Relaxed point defects in Ag2InAlSe4 (I-4)

Each is one defect in a periodic cell, named by the atoms that it adds and removes. Nearby atoms may have rearranged, and its site needn't be the most stable one. Unless it was free, the lattice is the bulk crystal's, which may come from another functional.

One Se vacancy (Ag12Al6In6Se23, charge +2), loosely relaxed in r2SCAN:
47
Lattice="-9.1142 3.0381 -5.7011 -3.0381 9.1142 5.7011 3.0381 9.1142 -5.7011" pbc="T T T"
Al -3.089 12.131 -8.597
Ag -6.038 9.076 -8.489
Se -7.706 13.466 -7.296
Se -4.305 10.611 -7.165
Se -7.695 7.5 -7.14
In -6.477 11.485 -6.237
Ag -2.961 8.65 -5.826
In 0.023 12.092 -5.695
Ag -9.095 21.13 -5.693
In -6.215 6.033 -5.585
Ag -9.082 9.195 -5.627
Se -1.439 10.375 -4.374
Se -7.521 16.57 -4.31
Se 1.398 7.617 -4.172
Se -4.73 7.673 -4.187
Se -7.595 4.422 -4.121
Se -7.497 10.652 -4.068
Al -0.067 9.063 -2.94
Ag -9.171 6.157 -2.837
Al -6.059 9.148 -2.848
Ag -9.173 12.347 -2.771
Ag -3.166 6.118 -2.663
Ag -2.529 11.786 -2.52
Al -6.495 15.772 -2.369
Se -4.396 16.541 -1.74
Se -10.671 10.512 -1.561
Se -4.678 4.292 -1.491
Se -7.491 7.741 -1.518
Se -1.438 7.737 -1.476
Se -4.63 10.571 -1.53
Se -1.42 13.87 -1.533
Se -1.33 1.653 -1.441
Se -7.493 13.898 -1.392
Ag -5.526 6.446 -0.445
Ag -0.104 12.053 -0.161
In -9.106 9.134 -0.015
In -3.026 9.177 0.018
Ag -5.979 12.184 0.039
In -3.054 15.119 0.056
Se -7.756 10.793 1.426
Se -1.684 4.655 1.479
Se -1.67 10.816 1.518
Se -4.418 7.6 1.554
Se -4.494 13.652 1.611
Ag -5.991 9.408 2.746
Al -3.018 6.116 2.811
Al -3.055 12.215 2.886

One Se vacancy (Ag12Al6In6Se23, charge -2), relaxed in r2SCAN:
47
Lattice="-9.1142 3.0381 -5.7011 -3.0381 9.1142 5.7011 3.0381 9.1142 -5.7011" pbc="T T T"
Ag -6.055 8.947 -8.661
Ag -6.098 15.079 -8.409
Se -4.397 10.616 -7.441
Se -7.687 7.405 -7.219
Se -7.59 13.361 -7.06
In -5.976 6.025 -5.773
Ag -9.078 3.077 -5.691
In -0.046 12.1 -5.671
Ag -3.109 9.375 -5.51
In -5.553 12.142 -5.437
Ag -3.822 15.167 -4.808
Se -7.339 16.524 -4.263
Se -7.362 4.454 -4.206
Se -4.67 7.633 -4.183
Se 1.444 7.678 -4.179
Se -7.447 10.388 -4.21
Se -1.369 10.636 -3.994
Ag -4.204 13.058 -3.138
Al -5.973 2.945 -2.894
Ag -9 12.119 -2.942
Al -0.016 15.16 -2.888
Al -5.657 15.287 -2.91
Ag -3.046 18.109 -2.928
Ag -3.124 5.937 -2.751
Al -6.121 9.018 -2.83
Al 0.071 9.137 -2.813
Se -4.556 10.516 -1.72
Se -1.56 13.774 -1.652
Se -7.372 13.902 -1.689
Se -1.421 7.685 -1.558
Se -10.726 10.492 -1.552
Se -1.452 1.633 -1.546
Se -4.781 4.391 -1.364
Se -7.413 7.583 -1.348
Se -4.675 16.801 -1.276
Ag -5.92 12.23 -0.242
Ag 0.04 12.204 -0.2
In -3.018 9.136 -0.087
Ag -0.036 6.029 0.006
In -9.093 9.112 -0.033
In -3.002 15.252 -0.036
Se -7.584 10.762 1.349
Se -4.406 7.431 1.368
Se -1.63 4.574 1.545
Se -1.626 10.731 1.452
Se -4.397 13.594 1.486
Al -3.037 12.118 2.814

One Se vacancy (Ag12Al6In6Se23, charge +1, atomic moments summing to 0.6 μB), loosely relaxed in r2SCAN:
47
Lattice="-9.1142 3.0381 -5.7011 -3.0381 9.1142 5.7011 3.0381 9.1142 -5.7011" pbc="T T T"
Al -3.05 12.085 -8.591
Ag -5.971 9.035 -8.512
Ag -6.162 15.271 -8.523
Se -7.722 13.502 -7.286
Se -4.258 10.647 -7.156
Se -7.702 7.484 -7.118
In -6.785 11.126 -6.469
Ag -3.001 8.649 -5.928
In 0.02 12.103 -5.691
Ag -9.095 21.148 -5.651
Ag -8.999 9.272 -5.567
In -6.223 6.024 -5.546
Se -1.454 10.355 -4.418
Se -7.514 16.544 -4.348
Se 1.39 7.62 -4.16
Se -4.744 7.708 -4.186
Se -7.576 4.411 -4.078
Se -7.458 10.722 -3.927
Al -0.053 9.131 -2.931
Al -6.096 9.15 -2.805
Ag -3.126 6.187 -2.708
Ag -9.173 12.357 -2.72
Ag -2.521 11.734 -2.522
Al -6.578 15.934 -2.287
Se -4.37 16.511 -1.779
Se -4.601 4.306 -1.56
Se -1.443 13.862 -1.565
Se -7.472 7.681 -1.477
Se -1.416 7.761 -1.47
Se -10.698 10.506 -1.53
Se -4.617 10.547 -1.494
Se -1.342 1.639 -1.437
Se -7.497 13.966 -1.385
Ag -5.496 6.385 -0.414
Ag -0.146 12.037 -0.194
In -9.096 9.118 -0.027
In -3.008 9.172 0.037
Ag -5.959 12.245 -0.007
In -3.038 15.139 0.048
Se -1.665 4.685 1.449
Se -7.724 10.811 1.354
Se -1.663 10.815 1.545
Se -4.412 7.599 1.566
Se -4.467 13.656 1.609
Ag -6.03 9.415 2.748
Al -3.009 6.108 2.814
Al -3.056 12.206 2.907

One Se vacancy (Ag12Al6In6Se23, charge -1, atomic moments summing to 0.6 μB), relaxed in r2SCAN:
47
Lattice="-9.1142 3.0381 -5.7011 -3.0381 9.1142 5.7011 3.0381 9.1142 -5.7011" pbc="T T T"
Ag -5.967 9.002 -8.59
Ag -6.034 15.132 -8.456
Se -4.408 10.695 -7.274
Se -7.646 7.409 -7.224
Se -7.572 13.442 -7.081
In -5.946 6.023 -5.779
Ag -9.091 3.087 -5.697
In -0.035 12.118 -5.659
Ag -2.986 9.275 -5.54
In -5.688 12.239 -5.458
Ag -3.823 14.965 -4.989
Se -7.342 16.519 -4.281
Se -7.367 4.463 -4.216
Se -4.636 7.632 -4.189
Se 1.467 7.657 -4.17
Se -7.391 10.449 -4.246
Se -1.346 10.62 -3.997
Ag -4.11 12.977 -3.16
Ag -9.042 12.096 -2.953
Al -5.731 15.211 -2.966
Al -6.071 9.047 -2.853
Al -0.056 15.164 -2.916
Al -6.009 3.004 -2.834
Al 0.097 9.121 -2.806
Ag -3.12 5.95 -2.714
Se -4.56 10.552 -1.703
Se -7.359 13.83 -1.691
Se -1.613 13.76 -1.684
Se -10.767 10.49 -1.56
Se -1.459 1.652 -1.535
Se -1.399 7.698 -1.535
Se -7.408 7.646 -1.37
Se -4.649 16.701 -1.396
Se -4.805 4.44 -1.305
Ag -0.043 12.193 -0.164
In -3.035 9.127 -0.085
Ag -5.969 12.177 -0.134
Ag -0.002 6.027 -0.007
In -9.108 9.141 -0.046
In -3.006 15.23 -0.007
Se -4.468 7.413 1.337
Se -7.654 10.762 1.429
Se -1.623 4.604 1.539
Se -1.645 10.718 1.464
Se -4.414 13.597 1.513
Ag -6.052 9.028 2.766
Al -3.033 12.131 2.83

One Al vacancy (Ag12Al5In6Se24, charge -3), relaxed in r2SCAN:
47
Lattice="-9.1142 3.0381 -5.7011 -3.0381 9.1142 5.7011 3.0381 9.1142 -5.7011" pbc="T T T"
Ag -6.061 12.129 -11.368
Ag -6.024 8.926 -8.76
Al -3.04 12.087 -8.556
Ag -6.116 15.201 -8.41
Se -7.705 7.441 -7.182
Se -4.458 10.681 -7.246
Se -7.707 13.508 -7.094
In -6.037 5.935 -5.753
Ag -2.887 9.003 -5.787
Ag -9.095 9.135 -5.69
In -0.004 12.142 -5.709
In -5.9 12.166 -5.646
Ag -3.128 15.013 -5.598
Ag -9.048 15.408 -5.578
In -6.205 18.188 -5.65
Se -4.733 7.697 -4.238
Se -1.355 10.52 -4.178
Se -7.446 10.551 -4.2
Se -7.491 4.464 -4.113
Se 1.409 7.67 -4.129
Se -4.823 13.8 -4.089
Se -7.272 16.538 -4.104
Ag -3.038 6.081 -2.952
Ag -3.091 12.222 -3.045
Al -6.096 9.101 -2.854
Al -0.043 15.201 -2.865
Al 0.046 9.124 -2.805
Ag -8.999 12.235 -2.676
Ag -3.139 18.192 -2.655
Se -10.734 10.528 -1.573
Se -7.45 13.985 -1.62
Se -4.699 16.438 -1.615
Se -1.409 1.657 -1.516
Se -4.642 4.411 -1.533
Se -1.45 7.736 -1.515
Se -7.488 7.753 -1.455
Se -4.669 10.523 -1.519
Se -1.437 13.811 -1.52
Ag -6.25 12.275 -0.109
In -3.082 15.321 -0.076
In -3.072 9.146 -0.003
Se -4.395 13.567 1.442
Se -1.661 4.649 1.51
Se -4.46 7.507 1.48
Se -7.719 10.722 1.474
Se -1.638 10.731 1.493
Al -3.027 12.176 2.819

One Al vacancy (Ag12Al5In6Se24, charge -2, atomic moments summing to 0.7 μB), relaxed in r2SCAN:
47
Lattice="-9.1142 3.0381 -5.7011 -3.0381 9.1142 5.7011 3.0381 9.1142 -5.7011" pbc="T T T"
Ag -6.057 12.137 -11.377
Ag -6.011 8.971 -8.655
Al -3.048 12.098 -8.549
Ag -6.111 15.207 -8.429
Se -7.692 7.435 -7.188
Se -4.458 10.701 -7.211
Se -7.714 13.522 -7.115
Ag -2.886 9.008 -5.791
In -6.034 5.936 -5.738
Ag -9.086 9.141 -5.701
In -6.154 18.158 -5.653
In -5.949 12.19 -5.638
Ag -3.108 15.021 -5.62
Ag -9.117 15.365 -5.637
Se -4.723 7.701 -4.246
Se -1.357 10.526 -4.188
Se -7.459 10.566 -4.186
Se -7.359 16.508 -4.152
Se -7.492 4.463 -4.116
Se 1.421 7.666 -4.136
Se -4.786 13.823 -4.084
Ag -3.037 6.071 -2.966
Ag -3.072 12.213 -2.964
Al -6.087 9.108 -2.87
Al 0.042 9.116 -2.818
Ag -9.041 12.244 -2.652
Ag -3.118 18.198 -2.661
Se -7.453 13.975 -1.616
Se -4.692 16.452 -1.627
Se -1.4 1.657 -1.516
Se -4.635 4.414 -1.535
Se -7.464 7.737 -1.464
Se -1.447 7.727 -1.531
Se -10.723 10.499 -1.537
Se -4.666 10.535 -1.523
Se -1.458 13.831 -1.526
Ag -6.271 12.238 -0.118
In -3.029 3.034 -0.012
In -3.056 9.133 -0.012
In -3.109 15.333 -0.05
Se -4.405 13.548 1.424
Se -1.646 4.652 1.504
Se -4.452 7.512 1.484
Se -7.727 10.707 1.495
Se -1.633 10.72 1.498
Al -3.059 6.089 2.826
Al -3.028 12.176 2.818

One In vacancy (Ag12Al6In5Se24, charge -3), relaxed in r2SCAN:
47
Lattice="-9.1142 3.0381 -5.7011 -3.0381 9.1142 5.7011 3.0381 9.1142 -5.7011" pbc="T T T"
Ag -6.075 12.152 -11.341
Al -3.073 12.058 -8.539
Ag -5.92 9.235 -8.412
Ag -6.227 15.058 -8.402
Se -7.699 7.499 -7.212
Se -4.567 11.027 -7.126
Se -7.611 13.314 -7.085
Ag -3.215 9.25 -5.861
Ag -8.99 15.079 -5.826
In -6.062 6.086 -5.725
In -0.055 12.165 -5.686
In -6.07 18.167 -5.717
Ag -9.018 9.241 -5.522
Ag -3.127 15.046 -5.527
Se -7.218 10.623 -4.318
Se -4.921 13.657 -4.32
Se -7.428 4.49 -4.194
Se -4.688 7.69 -4.203
Se 1.357 7.695 -4.155
Se -1.449 10.54 -4.215
Se -7.482 16.624 -4.179
Ag -8.969 11.982 -2.986
Ag -3.161 12.306 -2.986
Al -6.182 9.121 -2.909
Al -5.991 15.15 -2.929
Ag -3.043 6.1 -2.835
Al 0.012 9.234 -2.802
Al 0.002 15.171 -2.841
Ag -3.067 18.207 -2.843
Se -7.521 13.83 -1.559
Se -1.433 1.67 -1.501
Se -4.652 4.426 -1.537
Se -7.492 7.654 -1.502
Se -1.414 7.727 -1.505
Se -10.723 10.499 -1.507
Se -4.638 10.455 -1.542
Se -1.424 13.788 -1.494
Se -4.698 16.596 -1.466
Ag -6.046 12.178 -0.091
In -3.032 9.115 -0.015
In -3.021 15.237 -0.011
Se -7.703 10.725 1.439
Se -1.642 4.647 1.504
Se -4.42 7.475 1.502
Se -1.635 10.711 1.525
Se -4.405 13.577 1.489
Al -3.014 12.156 2.849

One In vacancy (Ag12Al6In5Se24, charge -2, atomic moments summing to 0.7 μB), relaxed in r2SCAN:
47
Lattice="-9.1142 3.0381 -5.7011 -3.0381 9.1142 5.7011 3.0381 9.1142 -5.7011" pbc="T T T"
Ag -6.066 12.161 -11.34
Al -3.064 12.075 -8.551
Ag -5.936 9.159 -8.447
Ag -6.201 15.122 -8.438
Se -7.705 7.492 -7.203
Se -4.59 10.978 -7.184
Se -7.629 13.399 -7.121
Ag -3.198 9.281 -5.848
Ag -9.028 15.12 -5.785
In -6.056 6.092 -5.717
In -0.042 12.149 -5.697
Ag -9.032 9.217 -5.519
Ag -3.153 15.037 -5.52
Se -7.244 10.63 -4.323
Se -4.95 13.648 -4.316
Se -7.428 4.498 -4.185
Se -4.673 7.706 -4.21
Se 1.38 7.683 -4.155
Se -1.44 10.543 -4.191
Se -7.448 16.613 -4.188
Ag -8.984 11.978 -2.968
Ag -3.169 12.302 -3.002
Al -6.159 9.136 -2.917
Al -5.992 15.148 -2.889
Ag -3.049 18.199 -2.851
Ag -3.056 6.095 -2.833
Al 0.018 9.184 -2.809
Al 0.003 15.175 -2.839
Se -7.526 13.825 -1.551
Se -1.428 1.657 -1.502
Se -4.665 4.422 -1.516
Se -7.468 7.665 -1.495
Se -1.406 7.714 -1.497
Se -10.727 10.497 -1.499
Se -4.628 10.475 -1.549
Se -1.442 13.779 -1.51
Se -4.688 16.613 -1.455
Ag -6.049 12.178 -0.087
In -9.087 9.076 -0.021
In -3.03 9.117 -0.017
In -3.032 15.223 0.006
Se -1.647 4.64 1.506
Se -4.419 7.466 1.487
Se -7.691 10.729 1.453
Se -1.63 10.703 1.531
Se -4.415 13.573 1.501
Al -3.016 12.151 2.85

One interstitial Se atom (Ag12Al6In6Se25, charge -2), loosely relaxed in r2SCAN:
49
Lattice="-9.1142 3.0381 -5.7011 -3.0381 9.1142 5.7011 3.0381 9.1142 -5.7011" pbc="T T T"
Ag -6.231 10.307 -8.602
Al -2.855 11.99 -8.505
Se -7.681 13.694 -7.235
Se -4.276 10.723 -7.047
Ag -8.108 9.218 -6.693
Se -8.415 6.661 -6.122
In -6.057 12.229 -5.805
In -6.026 5.922 -5.666
In 0.073 12.077 -5.691
Ag -2.813 8.945 -5.644
Ag -9.091 15.298 -5.531
Se 1.176 8.271 -4.581
Se -7.424 10.486 -4.408
Se -4.666 13.801 -4.278
Se -4.624 7.599 -4.233
Se -7.298 16.704 -4.153
Se -7.296 4.236 -4.073
Se -1.536 10.701 -4.136
Ag -9.174 6.097 -3.194
Ag -9.17 12.036 -3.074
Al -6.051 9.066 -2.999
Al -0.072 9.3 -2.862
Al -0.126 15.15 -2.885
Al -6.007 15.202 -2.876
Ag -2.91 6.141 -2.766
Ag -3.185 12.258 -2.768
Ag -3.271 18.063 -2.774
Se -1.596 1.558 -1.709
Se -7.508 7.669 -1.715
Se -7.595 13.78 -1.708
Se -10.726 10.428 -1.586
Se -4.682 10.409 -1.563
Se -4.555 4.365 -1.519
Se -1.276 7.763 -1.46
Se -1.457 13.78 -1.48
Se -4.557 16.309 -1.358
Ag -11.924 12.378 -0.277
Ag -6.046 6.072 -0.159
Ag -6.178 12.16 -0.19
In -9.052 9.041 -0.118
In -3.051 9.044 0.005
In -2.862 15.007 0.409
Se -1.767 4.821 1.373
Se -7.641 10.624 1.401
Se -4.538 7.5 1.487
Se -1.75 10.712 1.486
Se -4.68 13.444 1.496
Se -1.361 14.069 2.401
Al -3.024 12.304 2.934

One interstitial Se atom (Ag12Al6In6Se25, charge -1, atomic moments summing to 0.7 μB), relaxed in r2SCAN:
49
Lattice="-9.1142 3.0381 -5.7011 -3.0381 9.1142 5.7011 3.0381 9.1142 -5.7011" pbc="T T T"
Ag -6.167 10.319 -8.7
Al -2.895 12.032 -8.516
Se -7.68 13.709 -7.241
Se -4.299 10.751 -7.06
Ag -8.094 9.308 -6.729
Se -8.371 6.778 -6.219
In -6.062 12.254 -5.786
In -5.987 5.924 -5.677
Ag -2.814 8.957 -5.662
In 0.029 12.103 -5.704
Ag -9.073 15.269 -5.499
Se 1.142 8.233 -4.565
Se -7.43 10.486 -4.409
Se -4.628 7.622 -4.256
Se -4.663 13.803 -4.253
Se -7.338 4.282 -4.122
Se -1.555 10.716 -4.146
Se -7.308 16.72 -4.141
Ag -9.156 6.097 -3.238
Se -10.423 17.038 -3.212
Ag -9.174 12.002 -3.055
Al -6.058 9.065 -2.991
Al -0.093 9.33 -2.861
Al -0.104 15.128 -2.851
Al -6.015 15.207 -2.864
Ag -2.931 6.137 -2.805
Ag -3.251 18.079 -2.78
Ag -3.175 12.272 -2.733
Se -1.573 1.543 -1.652
Se -7.51 7.665 -1.707
Se -7.594 13.765 -1.713
Se -10.716 10.412 -1.566
Se -4.672 10.399 -1.56
Se -4.579 4.4 -1.536
Se -1.286 7.759 -1.495
Se -1.445 13.77 -1.42
Se -4.555 16.319 -1.362
Ag -6.176 12.143 -0.199
Ag -11.957 12.303 -0.235
Ag -6.06 6.086 -0.129
In -9.032 9.041 -0.102
In -3.061 9.01 0.004
In -2.894 15.001 0.412
Se -1.752 4.788 1.385
Se -7.658 10.654 1.423
Se -4.518 7.474 1.514
Se -1.731 10.672 1.475
Se -4.664 13.421 1.502
Al -3.049 12.205 2.885

One interstitial Al atom (Ag12Al7In6Se24, charge +3), relaxed in r2SCAN:
49
Lattice="-9.1142 3.0381 -5.7011 -3.0381 9.1142 5.7011 3.0381 9.1142 -5.7011" pbc="T T T"
Ag -6.11 9.134 -8.63
Al -3.21 12.151 -8.594
Ag -6.142 15.133 -8.579
Se -7.632 7.492 -7.192
Se -4.538 10.766 -7.237
Se -7.73 13.584 -7.193
In -6.097 18.013 -5.916
In -6.02 6.076 -5.739
Ag -9.005 9.103 -5.651
Ag -3.127 9.226 -5.673
In -6.117 12.183 -5.725
Ag -9.106 15.224 -5.63
Ag -3.185 15.472 -5.474
In -0.026 12.138 -5.426
Ag -8.898 20.864 -5.415
Se -7.506 4.5 -4.266
Se -4.665 7.682 -4.22
Se 1.279 7.672 -4.169
Se -7.423 10.56 -4.185
Se -4.654 13.751 -4.232
Se -7.436 16.657 -4.193
Se -1.484 10.523 -4.114
Al -3.046 3.025 -3.064
Al -6.033 9.127 -2.895
Ag -9.051 12.16 -2.863
Al -6.068 15.155 -2.913
Ag -3.114 17.966 -2.91
Ag -2.974 6.302 -2.828
Al -0.04 9.138 -2.791
Ag -3.104 12.191 -2.773
Al 0.006 15.172 -2.822
Se -1.585 1.743 -1.628
Se -4.528 4.311 -1.645
Se -7.442 7.631 -1.644
Se -10.657 10.496 -1.553
Se -4.649 10.479 -1.478
Se -7.47 13.789 -1.53
Se -1.43 13.795 -1.486
Se -4.807 16.62 -1.482
Se -1.356 7.722 -1.405
In -3.017 15.351 -0.193
In -2.99 9.145 -0.004
Ag -6.049 12.165 -0.047
Se -1.608 4.699 1.512
Se -4.339 7.511 1.509
Se -7.771 10.733 1.51
Se -1.6 10.71 1.532
Se -4.385 13.578 1.566
Al -2.885 12.16 2.869

One interstitial In atom (Ag12Al6In7Se24, charge +3), relaxed in r2SCAN:
49
Lattice="-9.1142 3.0381 -5.7011 -3.0381 9.1142 5.7011 3.0381 9.1142 -5.7011" pbc="T T T"
Ag -6.047 9.229 -8.661
Ag -6.138 15.166 -8.555
Al -3.07 12.211 -8.489
Se -4.479 10.784 -7.224
Se -7.709 13.56 -7.17
Se -7.515 7.634 -7.121
In -6.166 18.134 -5.783
Ag -9.021 3.095 -5.708
Ag -3.084 9.247 -5.651
In -6.069 12.168 -5.705
In -0.113 12.212 -5.651
In -6.007 6.142 -5.603
Ag -3.133 15.255 -5.582
Ag -8.989 9.098 -5.487
Se 1.436 7.756 -4.301
Se -7.443 4.509 -4.183
Se -7.503 16.596 -4.183
Se -4.644 7.78 -4.112
Se -1.405 10.548 -4.143
Se -7.446 10.652 -4.079
Se -4.691 13.734 -4.132
Ag -3.539 17.572 -3.356
Al 0.088 9.144 -2.908
Ag -9.266 12.232 -2.891
Al -6.131 15.144 -2.85
Ag -3.096 6.116 -2.773
Al -6.137 9.122 -2.815
Ag -3.09 12.106 -2.786
Al 0.003 15.155 -2.791
Se -1.184 7.562 -1.602
Se -1.344 1.794 -1.49
Se -4.704 4.497 -1.459
Se -7.53 7.684 -1.519
Se -10.745 10.515 -1.518
Se -7.604 13.796 -1.518
Se -1.464 13.785 -1.517
Se -4.816 16.54 -1.404
Se -4.651 10.46 -1.338
In -2.773 8.95 -0.258
In -3.003 15.256 -0.06
Ag -0.038 12.134 0.032
Ag -6.122 12.446 0.085
Se -4.31 7.543 1.418
Se -1.679 4.67 1.506
Se -7.784 10.728 1.464
Se -1.829 10.771 1.483
In -4.887 10.517 1.601
Se -4.364 13.683 1.602
Al -2.876 12.385 3.009

One interstitial In atom (Ag12Al6In7Se24, charge +1), loosely relaxed in r2SCAN:
49
Lattice="-9.1142 3.0381 -5.7011 -3.0381 9.1142 5.7011 3.0381 9.1142 -5.7011" pbc="T T T"
Ag -6.13 10.89 -8.898
Al -2.981 12.114 -8.501
Ag -6.113 15.19 -8.536
Se -7.702 13.484 -7.249
Se -7.788 7.301 -7.075
Se -4.378 10.698 -7.131
In -6.015 5.979 -5.682
Ag -2.879 8.908 -5.66
In -6.108 12.095 -5.681
In -0.025 12.08 -5.687
Se 0.952 8.16 -4.624
Se -4.657 13.711 -4.281
Se -7.259 16.387 -4.323
Se -4.697 7.669 -4.231
Se -7.485 10.508 -4.173
Se -1.601 10.657 -4.178
Se -7.419 4.439 -4.109
In -9.775 17.3 -3.828
Ag -3.051 6.13 -2.855
Al -6.084 9.064 -2.865
Al -0.207 9.24 -2.858
Al -0.006 15.102 -2.905
Ag -9.193 12.08 -2.833
Ag -3.256 12.138 -2.793
Al -6.017 15.018 -2.83
Ag -3.111 18.123 -2.832
Se -1.434 13.678 -1.629
Se -1.499 1.529 -1.5
Se -4.58 4.402 -1.525
Se -7.475 7.659 -1.534
Se -1.436 7.726 -1.496
Se -10.746 10.38 -1.494
Se -4.711 10.428 -1.454
Se -7.516 13.685 -1.526
Se -4.613 16.389 -1.506
Ag -11.951 12.213 -0.071
Ag -6.004 6.039 -0.038
Ag -0.009 6.093 0.014
In -9.04 9.078 -0.036
In -3.075 9.058 0.02
Ag -0.05 12.047 -0.049
In -2.993 14.997 0.016
Ag -6.09 12.107 0.058
Se -1.638 4.597 1.457
Se -4.437 7.453 1.529
Se -7.732 10.661 1.538
Se -1.693 10.686 1.533
Se -4.477 13.524 1.574
Al -3.141 12.04 2.903

One interstitial In atom (Ag12Al6In7Se24, charge +2, atomic moments summing to 0.7 μB), loosely relaxed in r2SCAN:
49
Lattice="-9.1142 3.0381 -5.7011 -3.0381 9.1142 5.7011 3.0381 9.1142 -5.7011" pbc="T T T"
Ag -6.061 10.843 -8.906
Ag -6.125 15.193 -8.498
Se -7.782 7.325 -7.154
Se -7.712 13.476 -7.235
Se -4.35 10.742 -7.113
In -6.017 5.986 -5.686
In -6.106 12.112 -5.658
In -0.016 12.132 -5.688
Ag -3.01 15.155 -5.704
Ag -2.916 8.946 -5.629
Se 0.995 7.957 -4.581
Se -7.261 16.407 -4.373
Se -4.704 7.665 -4.231
Se -7.484 10.489 -4.197
Se -1.518 10.621 -4.185
Se -4.661 13.708 -4.223
Se -7.442 4.466 -4.109
In -9.682 17.293 -3.748
Ag -3.062 6.108 -2.876
Al -6.085 9.068 -2.867
Ag -9.172 12.039 -2.851
Al 0.007 15.13 -2.894
Ag -3.075 18.145 -2.857
Al -6.009 3.043 -2.807
Al -0.172 9.182 -2.846
Ag -3.166 12.123 -2.792
Al -6.065 15.018 -2.823
Se -1.408 13.696 -1.556
Se -4.682 16.471 -1.557
Se -1.504 1.548 -1.484
Se -4.593 4.442 -1.506
Se -7.477 7.67 -1.524
Se -1.449 7.693 -1.515
Se -10.769 10.426 -1.477
Se -4.695 10.443 -1.481
Se -7.543 13.677 -1.528
In -9.015 9.15 -0.076
In -3.153 14.971 -0.123
Ag -0.015 6.088 -0.002
In -3.09 9.036 -0.012
Ag -0.077 12.03 0.024
Ag -6.094 12.092 0.041
Ag -11.998 12.236 -0.036
Se -1.623 4.612 1.482
Se -4.442 7.446 1.529
Se -1.699 10.637 1.533
Se -7.727 10.682 1.551
Se -4.471 13.514 1.551
Al -3.148 12.005 2.862

Se in place of one Ag atom (Ag11Al6In6Se25, charge +3), relaxed in r2SCAN:
48
Lattice="-9.1142 3.0381 -5.7011 -3.0381 9.1142 5.7011 3.0381 9.1142 -5.7011" pbc="T T T"
Ag -6.079 9.038 -8.545
Al -3.052 12.043 -8.492
Ag -6.109 15.233 -8.529
Se -7.742 7.486 -7.207
Se -4.517 10.712 -7.198
Se -7.655 13.554 -7.214
In -6.017 6.152 -5.825
Ag -3.086 9.08 -5.67
In -6.08 12.152 -5.678
Ag -9.101 15.152 -5.696
Ag -3.035 15.211 -5.661
In -0.108 12.229 -5.61
In -6.02 18.171 -5.607
Se -7.508 4.484 -4.201
Se -4.725 7.646 -4.166
Se 1.425 7.658 -4.188
Se -7.479 10.521 -4.203
Se -1.42 10.519 -4.202
Se -4.672 13.76 -4.202
Se -7.474 16.584 -4.191
Ag -9.034 12.136 -2.851
Al -6.064 15.167 -2.865
Al -0.068 15.2 -2.891
Ag -3.119 18.204 -2.874
Ag -3.061 6.067 -2.842
Al -6.096 9.116 -2.849
Al -0.005 9.186 -2.823
Ag -3.056 12.154 -2.847
Se -1.4 7.706 -1.581
Se -1.466 1.641 -1.526
Se -4.697 4.431 -1.538
Se -7.53 7.716 -1.512
Se -10.685 10.538 -1.505
Se -4.648 10.494 -1.525
Se -7.471 13.776 -1.5
Se -1.389 13.774 -1.516
Se -4.68 16.583 -1.493
In -3.011 9.103 -0.067
In -3.078 15.114 -0.107
Se -0.029 0.09 -0.002
Ag -0.029 6.127 0.002
Ag -5.994 12.166 -0.002
Se -1.641 4.687 1.509
Se -4.429 7.557 1.494
Se -1.602 10.663 1.491
Se -7.7 10.769 1.491
Se -4.403 13.586 1.543
Al -2.938 12.144 2.759

Se in place of one Ag atom (Ag11Al6In6Se25, charge +1), relaxed in r2SCAN:
48
Lattice="-9.1142 3.0381 -5.7011 -3.0381 9.1142 5.7011 3.0381 9.1142 -5.7011" pbc="T T T"
Se -6.623 14.678 -8.918
Ag -6.112 9.039 -8.551
Al -2.967 12.101 -8.514
Se -4.492 10.746 -7.261
Se -7.834 13.489 -7.191
Se -7.705 7.465 -7.14
In -6.036 6.132 -5.66
Ag -3.066 9.111 -5.742
In -0.019 12.052 -5.736
In -5.93 12.17 -5.666
Ag -9.082 9.106 -5.58
Ag -9.143 15.321 -5.591
Se -7.381 4.337 -4.25
Se -4.647 7.719 -4.153
Se 1.371 7.652 -4.182
Se -1.445 10.527 -4.192
Se -7.399 10.617 -4.21
Se -4.644 13.879 -4.242
Se -7.404 16.669 -4.201
Al -0.111 9.013 -2.924
Ag -3.052 12.242 -2.897
Ag -3.076 6.06 -2.794
Al -6.017 9.192 -2.821
Ag -9.063 12.172 -2.835
Al -6.076 15.216 -2.84
Al -0.022 15.262 -2.749
Se -7.51 7.794 -1.657
Se -1.388 1.624 -1.511
Se -10.672 10.522 -1.495
Se -4.58 10.581 -1.504
Se -7.488 13.836 -1.48
Se -1.441 13.822 -1.494
Se -4.635 16.594 -1.506
Se -4.672 4.408 -1.444
Se -1.422 7.687 -1.434
Ag -6.102 6.245 -0.116
In -9.01 9.114 -0.041
In -3.023 9.162 0.014
Ag -6.04 12.184 0.012
In -3.083 15.177 0.014
Ag -0.031 18.151 -0.01
Se -1.737 4.642 1.537
Se -4.385 7.487 1.479
Se -7.66 10.722 1.509
Se -1.611 10.742 1.529
Se -4.425 13.587 1.563
Ag -6.031 9.087 2.835
Al -3.017 12.158 2.868
